Relaxed surfaces of BeGa2Se4 (I-4)

Miller indices refer to the conventional cell with roughly a = 5.3 Å, c = 10.6 Å. A slab's termination, or an adsorbate's site, needn't be the most stable one. Unless it was free, the lattice is the bulk crystal's, which may come from another functional.

A (100) slab (4 Be, 8 Ga and 16 Se atoms), relaxed in r2SCAN+rVV10:
28
Lattice="5.284 0 0 0 10.6785 0 0 0 24.8561" pbc="T T F"
Se 1.366 4.12 6.801
Se 4.066 1.155 6.928
Ga 2.66 2.581 8.081
Be 4.958 0.382 8.656
Ga 0.337 4.926 8.683
Se 3.922 9.324 9.544
Se 1.218 1.428 9.731
Se 1.503 6.741 9.697
Se 3.856 3.952 9.844
Ga 2.602 0.009 11.069
Be 2.675 5.382 11.093
Ga 5.266 8.029 11.08
Se 1.315 4 12.269
Se 4.111 1.366 12.398
Se 3.815 6.705 12.458
Se 1.327 9.339 12.587
Be 5.251 0.043 13.763
Ga 2.66 2.69 13.776
Ga 0.04 5.348 13.787
Se 4.07 9.292 15.012
Se 1.424 6.767 15.125
Se 1.139 1.402 15.159
Se 4.004 3.985 15.312
Be 2.968 5.721 16.201
Ga 2.305 10.265 16.173
Ga 5.267 7.92 16.775
Se 3.86 6.494 17.929
Se 1.276 9.459 18.055

A (100) slab (6 Be, 12 Ga and 24 Se atoms), relaxed in r2SCAN+rVV10 with the first 18 atoms held:
42
Lattice="5.284 0 0 0 10.6785 0 0 0 30.1401" pbc="T T F"
Se 1.3 3.978 12.254
Se 4.137 1.361 12.407
Se 3.789 6.701 12.449
Se 1.342 9.317 12.602
Be 0 0 13.749
Ga 2.642 2.67 13.749
Ga 0 5.339 13.749
Se 3.942 9.317 14.896
Se 1.495 6.701 15.049
Se 1.147 1.361 15.091
Se 3.984 3.978 15.244
Ga 2.642 0 16.391
Be 2.642 5.339 16.391
Ga 0 8.009 16.391
Se 1.3 3.978 17.538
Se 4.137 1.361 17.691
Se 3.789 6.701 17.733
Se 1.342 9.317 17.886
Se 1.372 4.102 6.806
Se 4.069 1.136 6.935
Ga 2.662 2.562 8.088
Be 4.964 0.366 8.663
Ga 0.335 4.906 8.683
Se 3.924 9.314 9.552
Se 1.223 1.409 9.74
Se 1.494 6.729 9.692
Se 3.856 3.936 9.845
Ga 2.62 0.005 11.086
Be 2.659 5.362 11.082
Ga 5.269 8.023 11.084
Be 5.267 0.023 19.058
Ga 2.657 2.684 19.056
Ga 0.022 5.344 19.054
Se 4.07 9.275 20.295
Se 1.148 1.39 20.448
Se 1.419 6.748 20.4
Se 4.002 3.974 20.588
Be 2.962 5.706 21.477
Ga 2.307 10.246 21.457
Ga 5.264 7.901 22.052
Se 3.857 6.476 23.205
Se 1.27 9.441 23.334
